Relaxed structures: MgCuPI

The amount of Te in MgCuPI was varied, by putting it in place of one P atom in cells of 32 and 16 atoms. In each cell the atoms and the lattice relaxed.

MgCuPI (Pmm2), relaxed in r2SCAN (VASP):
{"group": "Pmm2", "cell": {"a": 3.708, "b": 4.304, "c": 6.465}, "sites": [["Cu", "1a", 0, 0, 0.484], ["I", "1b", 0, 0.5, 0.2011], ["Mg", "1d", 0.5, 0.5, 0.871], ["P", "1c", 0.5, 0, 0.6801]]}

MgCuPI (Pmm2), relaxed in LDA (CP2K):
{"group": "Pmm2", "cell": {"a": 3.684, "b": 4.26, "c": 6.323}, "sites": [["Cu", "1a", 0, 0, 0.4765], ["I", "1b", 0, 0.5, 0.213], ["Mg", "1d", 0.5, 0.5, 0.8719], ["P", "1c", 0.5, 0, 0.6749]]}

Te substituting for P in MgCuPI (Pmm2), 12.5% Te, relaxed in r2SCAN (VASP):
{"group": "Fmm2", "cell": {"a": 15.012, "b": 17.391, "c": 12.938}, "sites": [["Cu", "8d", 0.1205, 0, 0.8641], ["Cu", "8d", 0.1507, 0, 0.3575], ["Cu", "16e", 0.1259, 0.248, 0.3698], ["I", "16e", 0.1253, 0.1253, 0.2263], ["I", "16e", 0.1262, 0.1251, 0.7247], ["Mg", "8c", 0, 0.1237, 0.0606], ["Mg", "8c", 0, 0.136, 0.5681], ["Mg", "16e", 0.2482, 0.1257, 0.0598], ["P", "4a", 0, 0, 0.9658], ["P", "8b", 0.25, 0.25, 0.4666], ["P", "8c", 0, 0.2465, 0.9639], ["P", "8d", 0.2376, 0, 0.9693], ["Te", "4a", 0, 0, 0.4562]]}

Te substituting for P in MgCuPI (Pmm2), 12.5% Te, relaxed in PBEsol (VASP):
{"group": "Fmm2", "cell": {"a": 14.801, "b": 17.216, "c": 12.845}, "sites": [["Cu", "8d", 0.1198, 0, 0.858], ["Cu", "8d", 0.1507, 0, 0.3564], ["Cu", "16e", 0.1263, 0.2486, 0.3655], ["I", "16e", 0.1253, 0.1253, 0.2314], ["I", "16e", 0.1262, 0.1257, 0.7289], ["Mg", "8c", 0, 0.1232, 0.062], ["Mg", "8c", 0, 0.1371, 0.5684], ["Mg", "16e", 0.2479, 0.1256, 0.061], ["P", "4a", 0, 0, 0.9628], ["P", "8b", 0.25, 0.25, 0.4651], ["P", "8c", 0, 0.2455, 0.9612], ["P", "8d", 0.2354, 0, 0.9678], ["Te", "4a", 0, 0, 0.457]]}

Te substituting for P in MgCuPI (Pmm2), 12.5% Te, relaxed in LDA (CP2K):
{"group": "Fmm2", "cell": {"a": 14.913, "b": 17.147, "c": 12.688}, "sites": [["Cu", "8d", 0.1197, 0, 0.8587], ["Cu", "8d", 0.1487, 0, 0.3551], ["Cu", "16e", 0.1265, 0.2496, 0.3659], ["I", "16e", 0.1253, 0.1258, 0.2322], ["I", "16e", 0.1266, 0.1259, 0.731], ["Mg", "8c", 0, 0.1235, 0.0611], ["Mg", "8c", 0, 0.1375, 0.5699], ["Mg", "16e", 0.2481, 0.125, 0.0606], ["P", "4a", 0, 0, 0.962], ["P", "8b", 0.25, 0.25, 0.4642], ["P", "8c", 0, 0.2461, 0.9596], ["P", "8d", 0.2371, 0, 0.965], ["Te", "4a", 0, 0, 0.4575]]}

Te substituting for P in MgCuPI (Pmm2), 25% Te, relaxed in r2SCAN (VASP):
{"group": "Fmm2", "cell": {"a": 8.75, "b": 15.268, "c": 12.927}, "sites": [["Cu", "8c", 0, 0.1226, 0.1328], ["Cu", "8c", 0, 0.1497, 0.6395], ["I", "16e", 0.25, 0.1265, 0.2745], ["Mg", "8b", 0.25, 0.25, 0.4408], ["Mg", "8d", 0.2312, 0, 0.931], ["P", "4a", 0, 0, 0.038], ["P", "8c", 0, 0.2389, 0.0298], ["Te", "4a", 0, 0, 0.5438]]}

Te substituting for P in MgCuPI (Pmm2), 25% Te, relaxed in PBEsol (VASP):
{"group": "Fmm2", "cell": {"a": 8.69, "b": 14.974, "c": 12.83}, "sites": [["Cu", "8c", 0, 0.1233, 0.1398], ["Cu", "8c", 0, 0.1504, 0.6417], ["I", "16e", 0.2487, 0.1264, 0.7696], ["Mg", "8b", 0.25, 0.25, 0.4396], ["Mg", "8d", 0.2291, 0, 0.931], ["P", "4a", 0, 0, 0.042], ["P", "8c", 0, 0.2371, 0.0301], ["Te", "4a", 0, 0, 0.5431]]}

Te substituting for P in MgCuPI (Pmm2), 25% Te, relaxed in LDA (CP2K):
{"group": "Fmm2", "cell": {"a": 8.642, "b": 15.029, "c": 12.738}, "sites": [["Cu", "8c", 0, 0.1228, 0.1395], ["Cu", "8c", 0, 0.1498, 0.6426], ["I", "16e", 0.2494, 0.1267, 0.7684], ["Mg", "8b", 0.25, 0.25, 0.4401], ["Mg", "8d", 0.2294, 0, 0.93], ["P", "4a", 0, 0, 0.0421], ["P", "8c", 0, 0.2377, 0.0318], ["Te", "4a", 0, 0, 0.5437]]}
